Relaxed structures: F-43m AlAs(110) on Cmc21 Ge2ON2(110)

4 cells of AlAs(110) on 3 of Ge2ON2(110), with [001] along [1-10]; the film is strained by −3.5% and −4.4% in the plane and +2.5% along its normal. The learned potential PET-MAD placed the film on the substrate, for up to three pairs of terminations. DFT then relaxed up to 6 Å on each side of the interface, with the rest of the substrate held and the rest of the film rigid, and the same atoms of each slab alone.

The interface (36 Al, 36 As, 48 Ge, 48 N and 24 O atoms), relaxed in r2SCAN+rVV10:
192
Lattice="0 5.4668 0 -15.3273 0 0 0 0 50.4" pbc="T T F"
N -14.592 2.428 7.133
N -9.483 2.428 7.133
N -4.374 2.428 7.133
Ge -12.966 2.766 7.559
Ge -7.857 2.766 7.559
Ge -2.748 2.766 7.559
O -12.248 4.341 7.569
O -7.139 4.341 7.569
O -2.03 4.341 7.569
N -11.974 1.556 8.407
N -6.865 1.556 8.407
N -1.756 1.556 8.407
Ge -15.279 1.735 8.638
Ge -10.17 1.735 8.638
Ge -5.061 1.735 8.638
Ge -12.754 5.447 8.884
Ge -7.645 5.447 8.884
Ge -2.536 5.447 8.884
N -14.547 0.107 9.14
N -9.438 0.107 9.14
N -4.329 0.107 9.14
O -14.951 2.779 10.054
O -9.842 2.779 10.054
O -4.733 2.779 10.054
Ge -15.309 4.463 10.391
Ge -10.199 4.463 10.391
Ge -5.09 4.463 10.391
N -11.994 4.806 10.41
N -6.885 4.806 10.41
N -1.776 4.806 10.41
N -14.55 4.809 12.02
N -9.441 4.809 12.02
N -4.332 4.809 12.02
Ge -12.757 5.132 12.046
Ge -7.648 5.132 12.046
Ge -2.538 5.132 12.046
O -12.311 1.32 12.452
O -7.202 1.32 12.452
O -2.093 1.32 12.452
N -11.995 4.025 13.29
N -6.886 4.025 13.29
N -1.777 4.025 13.29
Ge -15.311 4.192 13.567
Ge -10.202 4.192 13.567
Ge -5.093 4.192 13.567
Ge -12.757 2.423 13.75
Ge -7.648 2.423 13.75
Ge -2.538 2.423 13.75
N -14.55 2.591 14.027
N -9.441 2.591 14.027
N -4.332 2.591 14.027
O -14.866 5.295 14.866
O -9.757 5.295 14.866
O -4.647 5.295 14.866
Ge -15.311 1.484 15.271
Ge -10.202 1.484 15.271
Ge -5.093 1.484 15.271
N -11.995 1.806 15.297
N -6.886 1.806 15.297
N -1.777 1.806 15.297
N -14.55 1.789 16.909
N -9.441 1.789 16.909
N -4.332 1.789 16.909
Ge -12.757 2.111 16.935
Ge -7.648 2.111 16.935
Ge -2.538 2.111 16.935
O -12.311 3.766 17.341
O -7.202 3.766 17.341
O -2.093 3.766 17.341
N -11.995 1.004 18.179
N -6.886 1.004 18.179
N -1.777 1.004 18.179
Ge -15.311 1.171 18.456
Ge -10.202 1.171 18.456
Ge -5.093 1.171 18.456
Ge -12.757 4.87 18.639
Ge -7.648 4.87 18.639
Ge -2.538 4.87 18.639
N -14.55 5.037 18.916
N -9.441 5.037 18.916
N -4.332 5.037 18.916
O -14.866 2.275 19.755
O -9.757 2.275 19.755
O -4.647 2.275 19.755
Ge -15.311 3.93 20.16
Ge -10.202 3.93 20.16
Ge -5.093 3.93 20.16
N -12.003 4.16 20.163
N -1.784 4.234 20.192
N -6.881 4.292 20.203
O -12.405 0.878 21.827
N -9.463 4.245 21.778
N -14.536 4.288 21.768
N -4.339 4.259 21.837
Ge -12.741 4.614 21.756
Ge -2.53 4.585 21.835
Ge -7.661 4.527 21.857
O -2.223 0.831 22.066
O -7.156 0.629 22.451
N -6.91 3.328 23.012
N -1.748 3.491 23.114
N -12.038 3.559 23.23
Ge -12.716 1.74 23.339
Ge -15.265 3.594 23.278
Ge -10.106 3.576 23.347
Ge -5.154 3.592 23.325
Ge -2.483 1.809 23.517
Ge -7.76 1.779 23.642
N -14.521 1.973 23.563
N -9.577 1.89 23.745
N -4.314 2.039 23.781
O -9.337 4.599 24.517
O -14.478 4.734 24.523
N -12.088 0.69 24.645
N -1.67 0.935 24.876
O -5.073 4.802 24.923
Ge -15.135 1.023 25.03
Al -12.691 4.476 24.953
Ge -5.113 1.212 25.232
N -6.946 1.516 25.285
Ge -10.445 1.27 25.402
Al -9.505 4.532 26.298
Al -1.813 1.513 26.633
As -7.532 2.823 26.632
As -11.478 3.14 26.623
Al -5.551 4.181 26.62
As -15.014 2.605 26.88
As -3.949 2.454 26.978
As -13.264 5.226 28.52
As -1.837 5.204 28.496
As -9.477 0.032 28.616
Al -11.543 1.44 28.65
Al -7.58 1.456 28.726
As -5.725 5.369 28.734
Al -15.139 1.163 28.854
Al -3.727 1.16 29.035
Al -1.765 4.128 30.734
Al -13.264 4.17 30.693
Al -9.515 4.188 30.705
As -15.193 2.683 30.767
As -11.381 2.68 30.75
As -7.62 2.698 30.787
As -3.719 2.731 30.835
Al -5.702 4.068 30.798
Al -15.229 1.38 32.819
Al -11.397 1.38 32.819
Al -7.565 1.38 32.819
Al -3.734 1.38 32.819
As -13.313 5.416 32.819
As -9.481 5.416 32.819
As -5.649 5.416 32.819
As -1.817 5.416 32.819
As -15.229 2.683 34.873
As -11.397 2.683 34.873
As -7.565 2.683 34.873
As -3.733 2.683 34.873
Al -13.313 4.113 34.874
Al -9.481 4.113 34.874
Al -5.649 4.113 34.874
Al -1.818 4.113 34.874
Al -15.229 1.38 36.928
Al -11.397 1.38 36.928
Al -7.565 1.38 36.928
Al -3.734 1.38 36.928
As -13.313 5.416 36.928
As -9.481 5.416 36.928
As -5.649 5.416 36.928
As -1.817 5.416 36.928
Al -13.313 4.09 38.949
Al -9.481 4.09 38.949
Al -5.649 4.09 38.949
Al -1.817 4.09 38.949
As -15.229 2.65 39.006
As -11.398 2.65 39.006
As -7.566 2.65 39.006
As -3.734 2.65 39.006
As -13.315 5.417 40.986
As -9.483 5.417 40.986
As -5.651 5.417 40.986
As -1.819 5.417 40.986
Al -15.23 1.396 41.142
Al -11.398 1.396 41.142
Al -7.566 1.396 41.142
Al -3.734 1.396 41.142
Al -13.316 3.659 42.62
Al -9.485 3.659 42.62
Al -5.653 3.659 42.62
Al -1.821 3.659 42.62
As -15.233 2.47 43.346
As -11.401 2.47 43.346
As -7.569 2.47 43.346
As -3.737 2.47 43.346

The strained slab of F-43m AlAs(110) alone (36 Al and 36 As atoms), relaxed in r2SCAN+rVV10:
72
Lattice="0 5.4668 0 -15.3273 0 0 0 0 30.24" pbc="T T F"
As -15.103 2.267 6.633
As -11.271 2.267 6.633
As -7.439 2.266 6.632
As -3.608 2.266 6.633
Al -13.187 3.47 7.347
Al -9.355 3.47 7.346
Al -5.524 3.47 7.347
Al -1.692 3.469 7.347
Al -15.103 1.19 8.846
Al -11.271 1.191 8.846
Al -7.439 1.191 8.846
Al -3.607 1.191 8.846
As -13.187 5.211 8.994
As -9.355 5.211 8.994
As -5.523 5.211 8.994
As -1.691 5.211 8.994
As -15.102 2.44 10.978
As -11.271 2.439 10.977
As -7.439 2.439 10.977
As -3.607 2.439 10.978
Al -13.186 3.884 11.038
Al -9.355 3.884 11.038
Al -5.523 3.884 11.038
Al -1.691 3.884 11.038
Al -15.103 1.169 13.065
Al -11.271 1.169 13.065
Al -7.439 1.169 13.065
Al -3.607 1.169 13.065
As -13.187 5.206 13.065
As -9.355 5.206 13.065
As -5.523 5.206 13.065
As -1.691 5.206 13.065
As -15.102 2.472 15.119
As -11.271 2.472 15.119
As -7.439 2.472 15.119
As -3.607 2.472 15.119
Al -13.187 3.902 15.119
Al -9.355 3.902 15.119
Al -5.523 3.902 15.119
Al -1.691 3.902 15.119
Al -15.103 1.169 17.174
Al -11.271 1.169 17.174
Al -7.439 1.169 17.174
Al -3.607 1.169 17.174
As -13.187 5.206 17.173
As -9.355 5.206 17.173
As -5.523 5.206 17.173
As -1.691 5.206 17.173
Al -13.186 3.88 19.194
Al -9.354 3.88 19.194
Al -5.523 3.88 19.194
Al -1.691 3.88 19.194
As -15.103 2.44 19.252
As -11.271 2.44 19.252
As -7.439 2.44 19.252
As -3.607 2.44 19.252
As -13.188 5.207 21.231
As -9.356 5.207 21.231
As -5.525 5.207 21.231
As -1.693 5.207 21.231
Al -15.103 1.186 21.388
Al -11.271 1.186 21.388
Al -7.44 1.186 21.388
Al -3.608 1.186 21.388
Al -13.19 3.449 22.866
Al -9.358 3.449 22.866
Al -5.526 3.449 22.866
Al -1.694 3.449 22.866
As -15.106 2.26 23.592
As -11.274 2.26 23.592
As -7.443 2.26 23.592
As -3.611 2.26 23.592
